Relaxed surfaces of ScRuP (Pnma)

Miller indices refer to the conventional cell with roughly a = 6.4 Å, b = 3.8 Å, c = 7.2 Å. A slab's termination, or an adsorbate's site, needn't be the most stable one. Unless it was free, the lattice is the bulk crystal's, which may come from another functional.

A (210) slab with N added as an adsorbate (NP12Ru12Sc12), relaxed in RPBE with the first 18 atoms held:
37
Lattice="7.347 0 0 0 10.1656 0 0 0 21.4427" pbc="T T F"
P 0.929 0.427 6.222
P 2.744 5.51 6.222
Sc 2.267 2.823 6.525
Sc 1.407 7.905 6.525
Ru 0.511 5.033 7.042
Ru 3.162 10.116 7.042
Ru 6.925 2.168 7.241
Ru 4.095 7.251 7.241
Sc 5.021 4.495 7.464
Sc 5.999 9.578 7.464
P 4.594 1.739 7.706
P 6.426 6.822 7.706
P 0.88 3.471 8.709
P 2.793 8.554 8.709
Sc 1.31 0.683 8.956
Sc 2.364 5.766 8.956
Ru 3.174 2.901 9.321
Ru 0.499 7.984 9.321
Ru 4.168 0.156 9.621
Ru 6.869 5.268 9.661
Sc 6.05 2.337 9.99
Sc 4.945 7.419 9.964
P 4.587 4.631 10.224
P 6.42 9.71 10.265
P 2.735 1.313 11.196
P 1.011 6.356 11.263
Sc 1.348 3.605 11.504
Ru 0.411 0.867 11.661
Ru 3.316 5.903 11.711
Sc 2.324 8.743 11.705
Ru 6.751 8.018 11.826
Ru 4.194 3.051 11.879
Sc 5.991 5.189 12.438
Sc 5.031 0.173 12.558
P 6.435 2.583 12.726
P 4.638 7.571 12.755
N 3.717 8.905 13.239

A (210) slab with N added as an adsorbate (NP12Ru12Sc12), relaxed in RPBE with the first 18 atoms held:
37
Lattice="7.347 0 0 0 10.1656 0 0 0 21.4427" pbc="T T F"
P 0.929 0.427 6.222
P 2.744 5.51 6.222
Sc 2.267 2.823 6.525
Sc 1.407 7.905 6.525
Ru 0.511 5.033 7.042
Ru 3.162 10.116 7.042
Ru 6.925 2.168 7.241
Ru 4.095 7.251 7.241
Sc 5.021 4.495 7.464
Sc 5.999 9.578 7.464
P 4.594 1.739 7.706
P 6.426 6.822 7.706
P 0.88 3.471 8.709
P 2.793 8.554 8.709
Sc 1.31 0.683 8.956
Sc 2.364 5.766 8.956
Ru 3.174 2.901 9.321
Ru 0.499 7.984 9.321
Ru 4.177 0.16 9.606
Ru 6.841 5.233 9.614
Sc 6.026 2.365 9.94
Sc 4.998 7.469 9.948
P 4.55 4.695 10.181
P 6.451 9.751 10.234
P 2.758 1.299 11.201
P 0.878 6.448 11.206
Sc 1.246 3.591 11.49
Sc 2.31 8.737 11.482
Ru 0.426 0.845 11.688
Ru 3.191 5.854 11.871
Ru 6.801 8.194 11.904
Ru 4.043 3.191 12.022
Sc 5.017 0.237 12.403
Sc 5.965 5.342 12.378
P 4.541 7.719 12.648
P 6.32 2.58 12.663
N 2.725 4.274 12.827
